Relaxed point defects in Ga7AlSb8 (F-43m)

Each is one defect in a periodic cell, named by the atoms that it adds and removes. Nearby atoms may have rearranged, and its site needn't be the most stable one. Unless it was free, the lattice is the bulk crystal's, which may come from another functional.

Ge in place of one Al atom (Al3Ga28GeSb32, charge -1), relaxed in HSE06:
64
Lattice="0 12.2223 0 -12.2223 0 0 0 0 12.2223" pbc="T T T"
Ga -12.215 0.007 0.007
Al -6.108 0.001 0.017
Al -12.221 6.115 0.017
Ga -6.111 6.111 0.009
Ga -9.165 9.18 -0.001
Ga -3.056 9.167 0.021
Sb -7.64 1.535 1.513
Sb -1.52 1.534 1.536
Sb -10.688 4.582 1.513
Sb -4.575 4.581 1.522
Sb -7.642 7.647 1.522
Sb -1.535 7.638 1.548
Sb -10.688 10.703 1.537
Sb -4.585 10.686 1.549
Ga -6.099 3.029 3.042
Ga -9.193 6.123 3.042
Ga -9.166 0.016 3.062
Ga -12.206 3.056 3.062
Ga -3.064 6.081 3.077
Ga -6.142 9.158 3.078
Ga -0.008 9.171 3.065
Ga -3.052 12.214 3.065
Sb -7.631 4.591 4.505
Sb -10.679 1.543 4.596
Sb -4.574 1.527 4.589
Sb -1.512 4.578 4.591
Sb -10.696 7.648 4.589
Sb -4.576 7.646 4.583
Sb -7.645 10.71 4.592
Sb -1.534 10.689 4.598
Ga -6.111 0.002 6.124
Al 0 0 6.126
Ga -3.028 3.025 6.119
Ga -9.144 3.078 6.106
Ge -6.133 6.09 6.142
Ga 0.001 6.111 6.124
Ga -9.198 9.194 6.119
Ga -3.067 9.155 6.148
Sb -7.622 1.555 7.639
Sb -10.668 4.6 7.639
Sb -4.493 4.592 7.644
Sb -7.631 7.729 7.644
Sb -1.495 1.533 7.658
Sb -1.511 7.648 7.654
Sb -10.688 10.728 7.658
Sb -4.575 10.711 7.654
Ga -9.155 0.023 9.174
Ga -3.045 0.013 9.18
Ga -12.2 3.066 9.173
Ga -6.087 3.077 9.161
Ga -9.146 6.135 9.161
Ga -3.027 6.12 9.205
Ga -12.209 9.177 9.18
Ga -6.103 9.195 9.205
Sb -10.68 1.542 10.698
Sb -4.577 1.542 10.696
Sb -7.625 4.598 10.683
Sb -1.495 4.585 10.703
Sb -10.68 7.646 10.696
Sb -4.576 7.646 10.705
Sb -7.638 10.727 10.704
Sb -1.523 10.699 10.705
Ga -9.157 3.065 12.219
Ga -3.042 3.057 12.221

S in place of one Sb atom (Al4Ga28SSb31, charge -1), loosely relaxed in r2SCAN+rVV10:
64
Lattice="0 12.2223 0 -12.2223 0 0 0 0 12.2223" pbc="T T T"
Ga -3.07 3.072 0.001
Ga -6.155 6.132 0.003
Ga -9.193 3.172 0.089
Al -12.108 6.07 0.127
Sb -7.681 1.521 1.519
Sb -1.498 1.582 1.539
Sb -1.553 7.622 1.514
Sb -7.682 7.68 1.505
Sb -10.718 10.708 1.509
Sb -4.52 10.74 1.519
Sb -4.641 4.587 1.563
Sb -10.41 4.779 1.799
Ga -12.125 3.154 2.992
Ga -6.078 9.187 2.964
Ga -0.039 9.176 3.019
Ga -6.064 2.906 3.081
Ga -3.076 6.111 3.073
Ga -9.16 12.191 3.067
Ga -2.965 12.216 3.07
Ga -8.616 6.351 3.65
Sb -10.692 1.534 4.551
Sb -4.513 1.451 4.617
Sb -1.522 4.569 4.572
Sb -4.713 7.561 4.561
Sb -10.718 7.73 4.565
Sb -1.532 10.643 4.609
Sb -7.64 10.651 4.574
S -7.108 3.733 5.063
Al -6.697 5.976 5.54
Al -0.021 0.028 6.134
Ga -9.108 2.941 6.133
Ga -3.129 3.133 6.143
Ga -12.218 6.144 6.063
Ga -3.125 9.08 6.096
Ga -6.131 12.189 6.108
Ga -9.258 9.229 6.153
Sb -4.741 4.748 7.478
Sb -7.688 7.584 7.508
Sb -1.57 1.584 7.637
Sb -10.638 4.611 7.563
Sb -1.556 7.6 7.636
Sb -4.593 10.662 7.636
Sb -7.633 1.452 7.72
Sb -10.713 10.762 7.72
Ga -12.188 3.074 9.138
Ga -6.058 3.108 9.082
Ga -3.092 6.042 9.135
Ga -6.13 9.071 9.093
Ga -0.025 9.147 9.144
Ga -3.061 0.002 9.155
Ga -9.148 6.123 9.156
Ga -9.163 0.009 9.275
Sb -4.587 1.559 10.663
Sb -7.627 4.568 10.675
Sb -1.473 4.598 10.721
Sb -10.718 7.618 10.682
Sb -4.588 7.6 10.676
Sb -7.614 10.637 10.678
Sb -1.534 10.691 10.684
Sb -10.684 1.597 10.755
Al -6.096 0.007 12.204
Ga -0.02 0.032 12.209
Ga -9.203 9.173 12.189
Ga -3.074 9.156 12.194

S in place of one Sb atom (Al8Ga56SSb63, charge +1), relaxed in r2SCAN+rVV10:
128
Lattice="-12.2223 0 12.2223 0 12.2223 12.2223 -12.2223 12.2223 0" pbc="T T T"
Ga 0.001 0.002 0.003
Sb -1.525 1.527 1.531
Sb -4.583 4.582 1.527
Sb -7.638 7.636 1.529
Sb -10.695 10.693 1.528
Ga -6.11 3.055 3.057
Ga -0.001 3.058 3.06
Ga -9.167 6.108 3.057
Ga -3.057 6.111 3.058
Ga -12.223 9.168 3.061
Ga -6.108 9.165 3.056
Ga -15.276 12.22 3.06
Ga -9.166 12.214 3.059
Sb -4.581 1.525 4.585
Sb -7.642 4.576 4.581
Sb -1.527 4.581 4.584
Sb -10.694 7.637 4.585
Sb -4.576 7.644 4.579
Sb -13.758 10.685 4.584
Sb -7.637 10.693 4.585
Sb -10.654 13.787 4.565
Ga -9.166 3.056 6.113
Ga -3.056 3.056 6.114
Ga -12.225 6.115 6.115
Al -6.112 6.115 6.111
Ga -0.013 6.113 6.112
Ga -9.166 9.167 6.114
Ga -18.33 12.222 6.115
Al -12.21 12.241 6.121
Ga -6.109 12.21 6.115
Sb -7.638 1.525 7.641
Sb -10.697 4.582 7.64
Sb -4.58 4.58 7.641
Sb -13.756 7.636 7.638
Sb -7.643 7.644 7.646
Sb -1.528 7.638 7.642
Sb -16.808 10.685 7.636
Sb -10.695 10.684 7.638
Sb -4.58 10.689 7.642
Sb -13.758 13.757 7.647
Sb -7.613 13.77 7.623
Sb -10.666 16.834 7.614
Ga -12.205 15.277 9.148
Ga -12.224 3.059 9.17
Ga -6.107 3.056 9.165
Ga -9.166 6.112 9.165
Ga -12.225 9.166 9.169
Ga -6.114 9.168 9.169
Ga -21.385 12.218 9.168
Ga -15.277 12.217 9.168
Ga -9.181 12.23 9.152
Ga -3.054 12.223 9.168
Ga -15.277 18.328 9.167
Ga -9.16 18.34 9.178
Sb -10.694 1.524 10.695
Sb -13.758 4.58 10.688
Sb -7.639 4.581 10.693
Sb -16.808 7.634 10.691
Sb -10.683 7.642 10.686
Sb -4.581 7.638 10.694
Sb -19.86 10.683 10.686
Sb -13.75 10.692 10.694
Sb -7.641 10.692 10.694
Sb -1.526 10.691 10.696
Sb -16.799 13.757 10.685
Sb -10.694 13.752 10.694
Sb -4.573 13.754 10.689
Sb -13.749 16.801 10.692
Sb -7.637 16.803 10.697
Sb -10.686 19.869 10.689
Ga -15.275 3.059 12.223
Ga -9.166 3.057 12.215
Ga -18.332 6.114 12.223
Al -12.21 6.126 12.234
Ga -6.111 6.112 12.209
Ga -21.384 9.168 12.222
Ga -15.276 9.167 12.219
Ga -9.169 9.151 12.234
Al -18.324 12.239 12.233
Ga -12.226 12.22 12.219
Al -6.112 12.23 12.226
Ga -15.291 15.274 12.233
Ga -9.167 15.278 12.225
Al -12.219 18.338 12.224
Ga -15.278 21.389 12.226
Sb -10.695 10.689 13.749
Sb -10.66 4.564 13.783
Sb -13.761 7.64 13.759
Sb -7.609 7.616 13.779
Sb -16.807 10.684 13.751
Sb -4.58 10.69 13.754
Sb -13.752 13.749 13.751
Sb -19.884 13.783 13.785
Sb -7.647 13.753 13.759
Sb -16.826 16.833 13.774
Sb -10.692 16.799 13.754
Sb -13.756 19.866 13.758
Ga -12.21 9.15 15.271
Ga -15.293 12.228 15.267
Ga -9.168 12.217 15.276
Ga -18.358 15.317 15.322
Ga -12.222 15.277 15.277
Ga -21.337 18.295 15.33
Ga -15.268 18.34 15.286
Ga -18.323 21.4 15.286
Sb -10.667 7.615 16.833
Sb -13.749 10.69 16.804
Sb -7.637 10.694 16.809
Sb -16.821 13.767 16.834
Sb -10.684 13.756 16.796
S -19.858 16.815 16.813
Sb -13.749 16.803 16.809
Sb -16.853 19.812 16.791
Al -18.463 18.21 18.209
Ga -15.275 9.167 18.33
Al -12.218 12.232 18.332
Ga -21.329 15.333 18.297
Ga -15.275 15.287 18.343
Ga -21.381 21.395 18.341
Ga -15.305 21.36 18.329
Sb -16.854 16.797 19.816
Sb -19.876 19.813 19.819
Sb -10.69 10.689 19.862
Sb -13.757 13.755 19.869
Ga -18.324 15.283 21.397
Ga -15.305 18.333 21.364
Ga -24.44 21.39 21.388
Ga -18.335 21.36 21.363

S in place of one Sb atom (Al4Ga28SSb31, charge +1), relaxed in HSE06:
64
Lattice="0 12.2223 0 -12.2223 0 0 0 0 12.2223" pbc="T T T"
Al -6.108 0.012 0.011
Ga -3.059 3.051 0.003
Al -12.208 6.112 0.012
Ga -9.17 9.16 0.005
Sb -1.518 1.537 1.526
Sb -4.589 4.62 1.541
Sb -7.603 7.629 1.544
Sb -1.521 7.65 1.523
Sb -10.685 10.703 1.525
Sb -4.572 10.7 1.524
Sb -7.654 1.562 1.557
Sb -10.658 4.569 1.559
Ga -3.057 0.017 3.044
Ga -12.202 9.161 3.043
Ga -6.127 3.103 3.087
Ga 0 3.06 3.058
Ga -9.112 6.087 3.096
Ga -3.042 6.134 3.057
Ga -6.088 9.178 3.057
Ga -9.161 12.221 3.059
Sb -4.599 1.549 4.605
Sb -10.661 1.56 4.571
S -7.639 4.588 4.59
Sb -1.529 4.586 4.579
Sb -10.671 7.621 4.606
Sb -4.628 7.594 4.581
Sb -7.635 10.692 4.579
Sb -1.531 10.687 4.577
Al -6.235 5.989 5.991
Al -12.211 0.011 6.114
Ga -9.112 3.111 6.071
Ga -3.048 3.062 6.117
Ga -0.011 6.111 6.107
Ga -3.077 9.145 6.109
Ga -9.161 9.174 6.118
Ga -6.112 12.212 6.107
Sb -1.526 1.536 7.638
Sb -7.609 1.558 7.617
Sb -10.664 4.614 7.616
Sb -4.625 4.577 7.591
Sb -7.645 7.598 7.592
Sb -1.524 7.644 7.633
Sb -10.686 10.696 7.638
Sb -4.578 10.698 7.633
Ga -3.075 6.118 9.133
Ga -6.103 9.146 9.132
Ga -9.17 0.016 9.152
Ga -3.05 0.007 9.165
Ga -12.205 3.052 9.151
Ga -6.093 3.063 9.174
Ga -9.16 6.129 9.174
Ga -12.216 9.172 9.166
Sb -10.69 1.532 10.696
Sb -4.58 1.528 10.696
Sb -7.635 4.588 10.688
Sb -1.53 4.588 10.677
Sb -10.693 7.642 10.696
Sb -4.577 7.645 10.682
Sb -7.633 10.69 10.678
Sb -1.522 10.701 10.686
Ga 0.001 0.001 12.217
Ga -9.161 3.061 12.212
Ga -6.104 6.118 12.201
Ga -3.046 9.176 12.211

S in place of one Sb atom (Al4Ga28SSb31, charge -1), relaxed in HSE06:
64
Lattice="0 12.2223 0 -12.2223 0 0 0 0 12.2223" pbc="T T T"
Ga -3.063 3.06 0.004
Ga -6.152 6.13 0.007
Ga -9.188 3.163 0.086
Al -12.115 6.08 0.12
Sb -7.667 1.514 1.517
Sb -1.494 1.572 1.54
Sb -1.554 7.625 1.513
Sb -7.67 7.688 1.5
Sb -10.718 10.704 1.507
Sb -4.53 10.737 1.516
Sb -4.637 4.577 1.556
Sb -10.429 4.774 1.789
Ga -12.134 3.145 3.006
Ga -6.082 9.19 2.977
Ga -0.044 9.179 3.02
Ga -6.061 2.904 3.084
Ga -3.078 6.108 3.064
Ga -9.168 12.194 3.059
Ga -2.978 12.216 3.068
Ga -8.637 6.367 3.631
Sb -10.694 1.527 4.559
Sb -4.515 1.454 4.619
Sb -1.524 4.577 4.572
Sb -4.706 7.56 4.555
Sb -10.729 7.736 4.571
Sb -1.54 10.649 4.606
Sb -7.643 10.663 4.574
S -7.109 3.75 5.06
Al -6.704 5.995 5.528
Al -0.025 0.02 6.128
Ga -9.104 2.935 6.133
Ga -3.112 3.125 6.146
Ga -12.215 6.141 6.066
Ga -3.123 9.085 6.101
Ga -6.126 12.188 6.111
Ga -9.25 9.228 6.153
Sb -4.735 4.73 7.483
Sb -7.686 7.58 7.512
Sb -1.556 1.57 7.64
Sb -10.641 4.6 7.564
Sb -1.55 7.603 7.637
Sb -4.59 10.665 7.638
Sb -7.625 1.456 7.717
Sb -10.718 10.76 7.708
Ga -12.191 3.071 9.144
Ga -6.059 3.106 9.1
Ga -3.094 6.043 9.137
Ga -6.128 9.079 9.098
Ga -3.057 0.001 9.157
Ga -9.155 6.122 9.153
Ga -0.027 9.154 9.151
Ga -9.163 0.006 9.264
Sb -4.585 1.55 10.668
Sb -10.68 1.592 10.746
Sb -7.633 4.577 10.679
Sb -1.476 4.597 10.728
Sb -10.717 7.622 10.681
Sb -4.589 7.607 10.68
Sb -7.617 10.642 10.68
Sb -1.528 10.701 10.688
Al -6.097 0.001 12.2
Ga -0.011 0.032 12.211
Ga -9.201 9.171 12.189
Ga -3.069 9.162 12.193

Te in place of one Sb atom (Al4Ga28Sb31Te, charge -1), loosely relaxed in r2SCAN+rVV10:
64
Lattice="0 12.2223 0 -12.2223 0 0 0 0 12.2223" pbc="T T T"
Ga -6.112 6.113 0.001
Ga -9.043 9.113 0.04
Ga -3.04 9.133 0.026
Ga -12.199 12.187 0.024
Al -6.102 12.213 0.004
Al -12.165 6.055 0.057
Sb -1.513 1.514 1.53
Sb -10.6 4.489 1.523
Sb -4.547 4.596 1.513
Sb -10.673 10.638 1.54
Sb -4.578 10.672 1.528
Sb -7.623 1.518 1.557
Sb -7.617 7.504 1.649
Sb -1.482 7.655 1.556
Ga -10.305 7.162 1.958
Ga -3.087 0.025 3.032
Ga -12.196 3.064 3.023
Ga -6.106 9.144 3.046
Ga -6.072 3.067 3.053
Ga -3.032 6.137 3.052
Ga -9.172 12.202 3.058
Ga -12.216 9.177 3.174
Te -7.704 4.67 4.464
Sb -10.672 1.544 4.581
Sb -4.586 1.536 4.598
Sb -1.512 4.58 4.571
Sb -10.629 7.628 4.619
Sb -4.574 7.638 4.598
Sb -7.637 10.672 4.59
Sb -1.575 10.761 4.588
Al -12.219 0.015 6.124
Ga -3.022 3.047 6.113
Ga -9.128 3.064 6.105
Ga -12.216 6.141 6.086
Al -6.118 6.06 6.091
Ga -9.16 9.158 6.142
Ga -3.037 9.17 6.122
Ga -6.112 12.206 6.103
Sb -7.62 1.526 7.641
Sb -10.672 4.601 7.616
Sb -4.574 4.556 7.629
Sb -7.616 7.626 7.649
Sb -1.519 7.637 7.649
Sb -10.686 10.685 7.645
Sb -4.569 10.698 7.646
Sb -1.507 1.543 7.672
Ga -9.179 0.005 9.143
Ga -3.075 6.114 9.144
Ga -6.09 3.047 9.182
Ga -12.2 3.08 9.181
Ga -9.159 6.113 9.179
Ga -12.192 9.143 9.188
Ga -6.097 9.176 9.175
Ga -3.032 12.218 9.185
Sb -10.695 1.497 10.686
Sb -4.561 1.526 10.712
Sb -7.634 4.561 10.7
Sb -1.529 4.619 10.667
Sb -10.665 7.63 10.725
Sb -4.583 7.636 10.697
Sb -7.651 10.71 10.674
Sb -1.518 10.667 10.713
Ga -9.149 2.987 12.2
Ga -3.012 3.058 12.215

Te in place of one Sb atom (Al8Ga56Sb63Te, charge +1), relaxed in r2SCAN+rVV10:
128
Lattice="-12.2223 0 12.2223 0 12.2223 12.2223 -12.2223 12.2223 0" pbc="T T T"
Ga 0 0.001 -0.001
Sb -1.53 1.523 1.526
Sb -4.585 4.582 1.528
Sb -7.639 7.636 1.529
Sb -10.698 10.691 1.525
Ga -6.113 3.058 3.059
Ga -0.015 3.059 3.057
Ga -3.06 6.112 3.055
Ga -12.223 9.167 3.059
Ga -15.278 12.221 3.059
Ga -9.165 12.204 3.059
Sb -4.583 1.526 4.583
Sb -7.641 4.58 4.582
Sb -1.533 4.583 4.585
Sb -10.694 7.637 4.583
Sb -4.577 7.644 4.578
Sb -13.753 10.69 4.581
Sb -7.637 10.685 4.585
Sb -10.694 13.749 4.557
Ga -6.108 0.004 6.114
Ga -9.164 3.058 6.111
Ga -3.06 3.055 6.115
Ga -12.221 6.116 6.114
Al -6.111 6.116 6.111
Ga -0.016 6.113 6.11
Ga -15.276 9.168 6.116
Ga -9.17 9.165 6.115
Al -12.226 12.227 6.12
Ga -6.11 12.204 6.113
Ga -9.228 15.212 6.185
Sb -7.639 1.526 7.639
Sb -10.696 4.582 7.638
Sb -4.581 4.58 7.64
Sb -13.751 7.638 7.64
Sb -7.644 7.644 7.645
Sb -1.531 7.639 7.643
Sb -16.807 10.693 7.639
Sb -10.693 10.69 7.64
Sb -4.58 10.688 7.644
Sb -13.76 13.757 7.647
Sb -7.612 13.737 7.655
Sb -10.704 16.827 7.651
Ga -12.222 3.059 9.167
Ga -6.107 3.056 9.161
Ga -15.277 6.115 9.168
Ga -9.168 6.113 9.162
Ga -18.329 9.167 9.167
Ga -12.222 9.17 9.167
Ga -6.115 9.166 9.168
Ga -21.386 12.22 9.165
Ga -15.277 12.22 9.169
Ga -9.176 12.216 9.172
Ga -3.054 12.222 9.167
Ga -12.227 15.271 9.172
Ga -6.106 15.283 9.185
Ga -15.279 18.327 9.166
Ga -9.162 18.336 9.185
Sb -10.695 1.523 10.693
Sb -13.752 4.577 10.692
Sb -7.638 4.583 10.686
Sb -16.805 7.638 10.693
Sb -10.685 7.645 10.684
Sb -4.578 7.64 10.692
Sb -19.866 10.688 10.69
Sb -13.75 10.693 10.695
Sb -7.639 10.692 10.693
Sb -1.527 10.692 10.695
Sb -10.694 13.749 10.696
Sb -16.798 13.758 10.685
Sb -4.571 13.752 10.692
Sb -13.752 16.802 10.692
Sb -7.637 16.803 10.703
Sb -10.688 19.871 10.69
Ga -15.277 3.06 12.224
Ga -9.164 3.06 12.206
Ga -18.331 6.115 12.224
Al -12.225 6.128 12.218
Ga -6.112 6.113 12.203
Ga -21.385 9.167 12.223
Ga -15.278 9.169 12.222
Ga -9.175 9.174 12.216
Ga -3.055 9.169 12.224
Al -18.327 12.226 12.216
Ga -12.225 12.222 12.22
Al -6.114 12.232 12.225
Ga -15.273 15.272 12.217
Ga -9.17 15.278 12.228
Al -12.22 18.338 12.222
Sb -10.7 4.561 13.743
Sb -7.616 7.652 13.74
Sb -10.696 10.695 13.749
Sb -19.888 13.748 13.749
Sb -16.794 16.828 13.739
Sb -13.761 7.643 13.759
Sb -16.805 10.69 13.752
Sb -4.579 10.694 13.75
Sb -13.749 13.749 13.751
Sb -7.646 13.757 13.76
Sb -10.693 16.802 13.752
Sb -13.753 19.868 13.754
Ga -9.23 6.18 15.212
Ga -18.258 15.209 15.213
Ga -18.329 9.164 15.275
Ga -12.228 9.171 15.27
Ga -6.106 9.186 15.282
Ga -15.273 12.215 15.269
Ga -9.169 12.224 15.276
Ga -12.218 15.278 15.275
Ga -15.26 18.336 15.283
Ga -9.167 18.33 15.278
Sb -10.702 7.651 16.826
Sb -13.751 10.69 16.805
Sb -7.638 10.701 16.807
Sb -16.79 13.738 16.832
Sb -10.684 13.758 16.797
Te -19.872 16.798 16.794
Sb -13.742 16.804 16.807
Sb -16.798 19.867 16.786
Ga -15.277 9.165 18.33
Ga -9.161 9.184 18.337
Al -12.218 12.231 18.328
Ga -15.26 15.285 18.339
Al -18.307 18.363 18.359
Sb -10.694 10.693 19.864
Sb -13.752 13.751 19.87
Sb -16.803 16.788 19.865
Sb -19.88 19.865 19.867
Ga -12.219 9.169 21.388

Te in place of one Sb atom (Al4Ga28Sb31Te, charge +1), relaxed in HSE06:
64
Lattice="0 12.2223 0 -12.2223 0 0 0 0 12.2223" pbc="T T T"
Sb -7.654 1.527 1.521
Sb -1.522 1.534 1.522
Sb -10.694 4.567 1.522
Sb -4.561 4.616 1.51
Sb -7.607 7.66 1.512
Sb -1.519 7.653 1.521
Sb -10.687 10.7 1.523
Sb -4.568 10.7 1.52
Ga -3.044 0.002 3.045
Ga -6.027 2.997 2.979
Ga -9.22 6.188 2.984
Ga -12.216 9.174 3.045
Ga -0.004 3.059 3.057
Ga -3.035 6.129 3.051
Ga -6.094 9.187 3.051
Ga -9.163 12.218 3.056
Sb -10.702 1.52 4.571
Sb -4.569 1.519 4.6
Te -7.646 4.573 4.575
Sb -1.528 4.587 4.577
Sb -10.701 7.649 4.601
Sb -4.579 7.643 4.566
Sb -7.636 10.695 4.577
Sb -1.529 10.691 4.573
Ga -3.042 3.06 6.112
Al -6.078 6.145 6.138
Ga -0.012 6.111 6.107
Ga -9.163 9.18 6.111
Ga -3.054 9.168 6.109
Ga -6.111 12.211 6.106
Al -0.006 12.214 6.118
Ga -9.227 2.996 6.176
Sb -7.617 1.521 7.648
Sb -1.527 1.532 7.64
Sb -10.701 4.606 7.647
Sb -4.578 4.572 7.637
Sb -7.652 7.644 7.637
Sb -1.523 7.646 7.636
Sb -10.689 10.694 7.641
Sb -4.577 10.699 7.635
Ga -3.052 0.005 9.165
Ga 0 3.05 9.167
Ga -6.101 3.059 9.176
Ga -9.163 6.121 9.176
Ga -3.052 6.119 9.157
Ga -12.217 9.17 9.166
Ga -6.102 9.168 9.155
Ga -9.172 12.221 9.169
Sb -10.695 1.528 10.695
Sb -4.58 1.527 10.693
Sb -7.635 4.587 10.689
Sb -1.527 4.586 10.683
Sb -10.695 7.642 10.693
Sb -4.575 7.646 10.684
Sb -7.635 10.692 10.682
Sb -1.523 10.7 10.688
Ga 0 -0.001 12.22
Ga -9.162 3.059 12.206
Ga -3.048 3.052 12.209
Ga -6.105 6.118 12.199
Al 0 6.114 12.218
Ga -9.17 9.174 12.21
Ga -3.048 9.173 12.213
Al -6.107 12.219 12.217

Te in place of one Sb atom (Al4Ga28Sb31Te, charge -1), loosely relaxed in HSE06:
64
Lattice="0 12.2223 0 -12.2223 0 0 0 0 12.2223" pbc="T T T"
Al -12.166 6.058 0.048
Ga -6.107 6.109 -0.001
Ga -9.053 9.131 0.028
Ga -3.042 9.135 0.028
Ga -12.197 12.186 0.019
Al -6.094 12.21 0.001
Sb -7.614 1.514 1.546
Sb -1.519 1.508 1.522
Sb -10.627 4.481 1.52
Sb -4.556 4.586 1.516
Sb -10.67 10.648 1.547
Sb -4.578 10.677 1.53
Sb -7.607 7.534 1.619
Sb -1.478 7.645 1.555
Ga -10.288 7.15 1.977
Ga -3.087 0.025 3.04
Ga -12.205 3.049 3.029
Ga -6.074 3.057 3.063
Ga -3.039 6.129 3.05
Ga -6.104 9.149 3.053
Ga -9.166 12.209 3.061
Ga -0.006 9.194 3.17
Te -7.692 4.669 4.49
Sb -10.672 1.539 4.587
Sb -4.581 1.538 4.608
Sb -1.504 4.589 4.569
Sb -10.653 7.639 4.624
Sb -4.573 7.634 4.596
Sb -7.636 10.675 4.593
Sb -1.577 10.765 4.604
Al -12.215 0.017 6.127
Ga -9.125 3.052 6.113
Ga -3.018 3.058 6.109
Ga -12.215 6.139 6.101
Al -6.109 6.071 6.099
Ga -9.165 9.161 6.145
Ga -3.047 9.17 6.126
Ga -6.107 12.205 6.107
Sb -7.61 1.523 7.642
Sb -10.67 4.592 7.617
Sb -4.577 4.559 7.624
Sb -7.618 7.624 7.643
Sb -10.689 10.69 7.648
Sb -4.57 10.698 7.647
Sb -1.513 1.538 7.66
Sb -1.522 7.642 7.65
Ga -9.173 0.003 9.144
Ga -3.073 6.114 9.145
Ga -6.089 3.049 9.179
Ga -12.207 3.073 9.17
Ga -9.158 6.108 9.172
Ga -12.193 9.144 9.187
Ga -6.094 9.168 9.167
Ga -3.035 12.217 9.181
Sb -10.694 1.498 10.679
Sb -4.562 1.523 10.706
Sb -7.633 4.561 10.699
Sb -1.528 4.613 10.667
Sb -10.66 7.626 10.723
Sb -4.578 7.635 10.697
Sb -7.632 10.713 10.666
Sb -1.52 10.669 10.71
Ga -9.153 2.986 12.2
Ga -3.019 3.053 12.21

Nb in place of one Ga atom (Al4Ga27NbSb32, charge +2), loosely relaxed in r2SCAN+rVV10:
64
Lattice="0 12.2223 0 -12.2223 0 0 0 0 12.2223" pbc="T T T"
Al -0.019 6.098 0.011
Sb -1.578 1.481 1.391
Sb -7.624 1.541 1.523
Sb -4.603 4.588 1.521
Sb -7.653 7.628 1.499
Sb -1.525 7.666 1.525
Sb -10.692 10.667 1.521
Sb -4.586 10.671 1.503
Sb -10.792 4.454 1.658
Ga -3.111 6.178 2.997
Ga -6.112 9.155 3.04
Ga -9.101 12.161 2.989
Ga -3.089 12.196 3.049
Ga -6.105 3.052 3.057
Ga -9.146 6.142 3.088
Ga -0.007 9.173 3.062
Nb -0.136 2.906 3.201
Sb -10.537 1.488 4.621
Sb -4.581 1.534 4.576
Sb -7.624 4.585 4.569
Sb -1.574 4.719 4.625
Sb -10.692 7.664 4.588
Sb -4.586 7.666 4.59
Sb -7.61 10.687 4.585
Sb -1.525 10.704 4.564
Ga -6.09 0.002 6.106
Ga -3.086 3.061 6.133
Al -6.111 6.131 6.113
Ga -9.141 9.181 6.112
Ga -3.046 9.193 6.098
Al -12.215 12.207 6.124
Ga -9.101 3.119 6.171
Ga -12.168 6.166 6.166
Sb -7.609 1.524 7.645
Sb -1.524 1.546 7.626
Sb -7.638 7.657 7.643
Sb -1.529 7.671 7.64
Sb -4.577 10.696 7.634
Sb -10.692 4.587 7.665
Sb -4.584 4.606 7.66
Sb -10.674 10.679 7.654
Ga -3.046 0.011 9.137
Ga -9.141 -0.001 9.152
Ga -0.007 3.046 9.16
Ga -6.11 3.069 9.178
Ga -9.156 6.135 9.159
Ga -3.041 6.14 9.16
Ga -12.201 9.153 9.181
Ga -6.1 9.173 9.156
Sb -10.693 1.522 10.67
Sb -4.584 1.517 10.666
Sb -7.653 4.61 10.703
Sb -1.525 4.583 10.666
Sb -10.679 7.615 10.717
Sb -4.579 7.647 10.685
Sb -7.637 10.687 10.673
Sb -1.53 10.693 10.661
Ga -9.147 3.024 12.192
Ga -3.111 3.11 12.155
Ga -6.102 6.127 12.205
Ga -9.155 9.172 12.196
Ga -3.041 9.172 12.192
Ga -12.169 12.166 12.166
Al -6.111 12.218 12.199

Nb in place of one Ga atom (Al4Ga27NbSb32, atomic moments summing to 1.6 μB), loosely relaxed in r2SCAN+rVV10:
64
Lattice="0 12.2223 0 -12.2223 0 0 0 0 12.2223" pbc="T T T"
Sb -1.592 1.47 1.444
Sb -7.637 1.539 1.522
Sb -10.654 4.601 1.51
Sb -4.59 4.584 1.525
Sb -1.53 7.649 1.525
Sb -7.632 7.65 1.508
Sb -10.692 10.685 1.525
Sb -4.593 10.668 1.518
Ga -9.141 6.135 3.044
Ga -3.087 6.148 3.039
Ga -6.111 9.155 3.043
Ga -9.13 12.193 3.034
Ga -3.086 12.195 3.038
Nb -0.03 3.009 3.097
Ga -6.109 3.051 3.056
Ga -12.219 9.16 3.057
Sb -10.602 1.462 4.647
Sb -4.579 1.527 4.583
Sb -7.635 4.587 4.569
Sb -1.589 4.663 4.638
Sb -10.683 7.641 4.584
Sb -4.592 7.658 4.586
Sb -7.614 10.684 4.58
Sb -1.528 10.696 4.566
Ga -6.099 0.001 6.109
Ga -9.131 3.078 6.137
Ga -3.087 3.073 6.137
Ga -12.207 6.141 6.139
Al -6.113 6.113 6.112
Ga -9.158 9.174 6.105
Ga -3.05 9.183 6.099
Al -12.216 12.191 6.14
Sb -7.616 1.53 7.645
Sb -1.529 1.543 7.635
Sb -10.692 4.586 7.648
Sb -7.64 7.652 7.641
Sb -1.528 7.663 7.643
Sb -4.577 10.696 7.637
Sb -4.593 4.593 7.664
Sb -10.678 10.672 7.661
Ga -9.157 0.005 9.158
Ga -3.05 0.011 9.151
Ga -12.219 3.05 9.169
Ga -6.113 3.067 9.174
Ga -9.163 6.126 9.161
Ga -3.045 6.122 9.161
Ga -12.207 9.156 9.174
Ga -6.104 9.168 9.163
Sb -10.683 1.526 10.69
Sb -4.594 1.524 10.672
Sb -7.631 4.601 10.682
Sb -1.529 4.584 10.679
Sb -10.689 7.639 10.693
Sb -4.577 7.641 10.692
Sb -7.639 10.69 10.68
Sb -1.527 10.688 10.669
Ga -9.143 3.067 12.196
Ga -3.088 3.072 12.182
Al -12.218 6.113 12.216
Ga -6.105 6.117 12.215
Ga -9.165 9.172 12.206
Ga -3.045 9.171 12.211
Ga -12.207 12.192 12.19
Al -6.113 12.22 12.219
